Relaxed crystal structures

ThOs2Ge2 (I4/mmm), relaxed in PBEsol:
{"group": "I4/mmm", "cell": {"a": 4.255, "c": 9.953}, "sites": [["Th", "2a", 0, 0, 0], ["Os", "4d", 0, 0.5, 0.25], ["Ge", "4e", 0, 0, 0.3724]]}

DyPt2Ge2 (I4/mmm), relaxed in r2SCAN:
{"group": "I4/mmm", "cell": {"a": 4.338, "c": 9.807}, "sites": [["Dy", "2a", 0, 0, 0], ["Pt", "4d", 0, 0.5, 0.25], ["Ge", "4e", 0, 0, 0.3761]]}

ZrVAl (I4/mmm), relaxed in r2SCAN:
{"group": "I4/mmm", "cell": {"a": 3.81, "c": 14.963}, "sites": [["Zr", "4e", 0, 0, 0.1777], ["V", "4c", 0, 0.5, 0], ["Al", "4e", 0, 0, 0.3734]]}

ZrTiGe (I4/mmm), relaxed in r2SCAN:
{"group": "I4/mmm", "cell": {"a": 3.842, "c": 14.854}, "sites": [["Zr", "4e", 0, 0, 0.1785], ["Ti", "4c", 0, 0.5, 0], ["Ge", "4e", 0, 0, 0.3694]]}
